Relaxed structures: P63/mmc WSe2(0001) on R-3m RbLaO2(0001)

8 cells of WSe2(0001) on 6 of RbLaO2(0001), with [11-20] along [1-100]; the film is strained by −2.3% and −2.3% in the plane and +1.5% along its normal. The learned potential PET-MAD placed the film on the substrate, for up to three pairs of terminations. DFT then relaxed up to 6 Å on each side of the interface, with the rest of the substrate held and the rest of the film rigid, and the same atoms of each slab alone.

The interface (18 La, 36 O, 18 Rb, 64 Se and 32 W atoms), relaxed in r2SCAN+rVV10:
168
Lattice="-5.5835 -3.2237 0 5.5835 -9.671 0 0 0 60.48" pbc="T T F"
Rb 1.665 -9.785 7.458
Rb -0.196 -6.561 7.458
Rb -2.057 -3.338 7.458
O 3.605 -10.812 9.227
O 1.744 -7.588 9.227
O -0.117 -4.365 9.227
O 0.052 -10.715 9.419
O -1.809 -7.491 9.419
O -3.67 -4.267 9.419
La 3.72 -8.594 10.352
La 1.859 -5.37 10.352
La -0.002 -2.147 10.352
La 1.842 -11.828 10.585
La -0.02 -8.604 10.585
La -1.881 -5.38 10.585
O 3.656 -6.487 11.645
O 1.795 -3.263 11.645
O -0.067 -0.04 11.645
O 1.901 -9.647 11.727
O 0.04 -6.423 11.727
O -1.821 -3.199 11.727
Rb 0 -10.745 13.698
Rb -1.861 -7.522 13.698
Rb 1.861 -7.522 13.698
Rb -3.722 -4.298 13.698
Rb 0 -4.298 13.698
Rb -1.861 -1.075 13.698
O 0 -8.596 15.752
O 3.722 -8.596 15.752
O -1.861 -5.373 15.752
O 1.861 -5.373 15.752
O -3.722 -2.149 15.752
O 0 -2.149 15.752
La 1.861 -9.671 16.943
La 0 -6.447 16.943
La 3.722 -6.447 16.943
La -1.861 -3.224 16.943
La 1.861 -3.224 16.943
La 0 0 16.943
O 0 -10.745 18.135
O -1.861 -7.522 18.135
O 1.861 -7.522 18.135
O -3.722 -4.298 18.135
O 0 -4.298 18.135
O -1.861 -1.075 18.135
Rb 0 -8.596 20.189
Rb 3.722 -8.596 20.189
Rb -1.861 -5.373 20.189
Rb 1.861 -5.373 20.189
Rb -3.722 -2.149 20.189
Rb 0 -2.149 20.189
O 1.806 -9.703 22.167
O -0.049 -6.481 22.162
O -1.911 -3.252 22.161
O 0.062 -12.851 22.257
O -1.799 -9.64 22.26
O -3.651 -6.412 22.253
La 1.866 -7.52 23.298
La 0.013 -4.296 23.279
La -1.854 -1.07 23.293
La -0.019 -10.759 23.532
La -1.874 -7.529 23.545
La -3.726 -4.303 23.55
O -0.06 -2.19 24.441
O 3.639 -8.647 24.468
O 1.782 -5.414 24.461
O 0.103 -8.531 24.641
O -1.733 -5.301 24.649
O -3.6 -2.089 24.649
Rb 1.944 -9.612 26.38
Rb 0.167 -6.354 26.401
Rb -1.603 -3.105 26.392
Se 0.094 -11.273 29.642
Se 0.094 -8.055 29.642
Se -2.702 -6.431 29.628
Se 2.885 -6.437 29.63
Se 0.09 -4.812 29.644
Se 0.091 -1.595 29.641
Se 2.897 -9.662 29.671
Se -2.714 -3.208 29.664
W -0.842 -9.663 31.333
W 4.757 -9.657 31.347
W 1.955 -8.04 31.337
W -0.843 -6.435 31.326
W -3.635 -4.831 31.339
W 1.959 -4.821 31.326
W -0.84 -3.204 31.34
W 1.945 -11.268 31.35
Se 0.088 -11.263 33.044
Se 2.885 -9.653 33.038
Se 0.089 -8.044 33.026
Se -2.696 -6.439 33.029
Se 2.882 -6.43 33.031
Se 0.094 -4.825 33.023
Se -2.702 -3.216 33.037
Se 0.094 -1.603 33.042
Se 1.95 -11.268 36.258
Se -0.841 -9.656 36.258
Se 4.742 -9.656 36.258
Se 1.951 -8.045 36.258
Se -0.841 -6.433 36.258
Se -3.633 -4.821 36.258
Se 1.95 -4.821 36.258
Se -0.841 -3.209 36.258
W 0.088 -11.268 37.951
W 2.88 -9.656 37.951
W 0.088 -8.044 37.951
W -2.704 -6.432 37.951
W 2.88 -6.432 37.951
W 0.088 -4.82 37.951
W -2.704 -3.208 37.951
W 0.088 -1.597 37.951
Se 1.95 -11.267 39.645
Se -0.842 -9.655 39.645
Se 4.742 -9.655 39.645
Se 1.95 -8.043 39.645
Se -0.841 -6.432 39.645
Se -3.633 -4.82 39.645
Se 1.95 -4.82 39.645
Se -0.842 -3.208 39.645
Se 0.082 -11.251 42.897
Se 2.874 -9.64 42.897
Se 0.082 -8.028 42.897
Se -2.709 -6.416 42.897
Se 2.874 -6.416 42.897
Se 0.082 -4.804 42.897
Se -2.709 -3.192 42.897
Se 0.082 -1.58 42.897
W 1.944 -11.252 44.59
W -0.848 -9.64 44.59
W 4.736 -9.64 44.59
W 1.944 -8.028 44.59
W -0.848 -6.416 44.59
W -3.639 -4.805 44.59
W 1.944 -4.805 44.59
W -0.848 -3.193 44.59
Se 0.084 -11.252 46.283
Se 2.876 -9.64 46.283
Se 0.084 -8.028 46.283
Se -2.708 -6.416 46.283
Se 2.876 -6.416 46.283
Se 0.084 -4.804 46.283
Se -2.708 -3.193 46.283
Se 0.084 -1.581 46.283
Se 1.948 -11.258 49.606
Se -0.844 -9.646 49.606
Se 4.74 -9.646 49.606
Se 1.948 -8.034 49.606
Se -0.844 -6.422 49.606
Se -3.635 -4.81 49.606
Se 1.948 -4.81 49.606
Se -0.844 -3.199 49.606
W 0.086 -11.256 51.296
W 2.877 -9.644 51.296
W 0.086 -8.033 51.296
W -2.706 -6.421 51.296
W 2.877 -6.421 51.296
W 0.086 -4.809 51.296
W -2.706 -3.197 51.296
W 0.086 -1.585 51.296
Se 1.95 -11.256 52.989
Se -0.841 -9.644 52.989
Se 4.742 -9.644 52.989
Se 1.95 -8.033 52.989
Se -0.841 -6.421 52.989
Se -3.633 -4.809 52.989
Se 1.95 -4.809 52.989
Se -0.841 -3.197 52.989

The strained slab of P63/mmc WSe2(0001) alone (64 Se and 32 W atoms), relaxed in r2SCAN+rVV10:
96
Lattice="-5.5835 -3.2237 0 5.5835 -9.671 0 0 0 38.4" pbc="T T F"
Se 0.079 -11.265 7.496
Se 2.871 -9.653 7.496
Se 0.079 -8.042 7.496
Se -2.713 -6.43 7.496
Se 2.871 -6.43 7.496
Se 0.079 -4.818 7.496
Se -2.713 -3.206 7.496
Se 0.079 -1.595 7.496
W 1.94 -11.265 9.189
W -0.852 -9.654 9.189
W 4.732 -9.654 9.189
W 1.94 -8.042 9.189
W -0.851 -6.43 9.189
W -3.643 -4.818 9.189
W 1.94 -4.818 9.189
W -0.852 -3.206 9.189
Se 0.079 -11.265 10.883
Se 2.871 -9.654 10.883
Se 0.079 -8.042 10.883
Se -2.712 -6.43 10.883
Se 2.871 -6.43 10.883
Se 0.079 -4.818 10.883
Se -2.713 -3.206 10.883
Se 0.079 -1.594 10.883
Se 1.933 -11.271 14.185
Se -0.859 -9.659 14.185
Se 4.725 -9.659 14.185
Se 1.933 -8.047 14.185
Se -0.859 -6.435 14.185
Se -3.651 -4.823 14.185
Se 1.933 -4.823 14.185
Se -0.859 -3.212 14.185
W 0.071 -11.27 15.879
W 2.862 -9.658 15.879
W 0.07 -8.046 15.879
W -2.721 -6.434 15.879
W 2.862 -6.434 15.879
W 0.071 -4.822 15.879
W -2.721 -3.211 15.879
W 0.071 -1.599 15.879
Se 1.933 -11.269 17.573
Se -0.859 -9.658 17.573
Se 4.724 -9.658 17.573
Se 1.933 -8.046 17.573
Se -0.859 -6.434 17.573
Se -3.651 -4.822 17.573
Se 1.933 -4.822 17.573
Se -0.859 -3.21 17.573
Se 0.065 -11.254 20.825
Se 2.857 -9.642 20.825
Se 0.065 -8.03 20.825
Se -2.727 -6.418 20.825
Se 2.857 -6.418 20.825
Se 0.065 -4.806 20.825
Se -2.727 -3.195 20.825
Se 0.065 -1.583 20.825
W 1.927 -11.254 22.518
W -0.865 -9.642 22.518
W 4.719 -9.642 22.518
W 1.927 -8.03 22.518
W -0.865 -6.419 22.518
W -3.657 -4.807 22.518
W 1.927 -4.807 22.518
W -0.865 -3.195 22.518
Se 0.066 -11.254 24.211
Se 2.858 -9.642 24.211
Se 0.066 -8.03 24.211
Se -2.726 -6.419 24.211
Se 2.858 -6.419 24.211
Se 0.066 -4.807 24.211
Se -2.725 -3.195 24.211
Se 0.066 -1.583 24.211
Se 1.931 -11.26 27.534
Se -0.861 -9.648 27.534
Se 4.722 -9.648 27.534
Se 1.931 -8.036 27.534
Se -0.861 -6.425 27.534
Se -3.653 -4.813 27.534
Se 1.931 -4.813 27.534
Se -0.861 -3.201 27.534
W 0.068 -11.259 29.223
W 2.86 -9.647 29.223
W 0.068 -8.035 29.223
W -2.724 -6.423 29.223
W 2.86 -6.423 29.223
W 0.068 -4.811 29.223
W -2.724 -3.199 29.223
W 0.068 -1.588 29.223
Se 1.933 -11.259 30.917
Se -0.859 -9.647 30.917
Se 4.725 -9.647 30.917
Se 1.933 -8.035 30.917
Se -0.859 -6.423 30.917
Se -3.651 -4.811 30.917
Se 1.933 -4.811 30.917
Se -0.859 -3.199 30.917
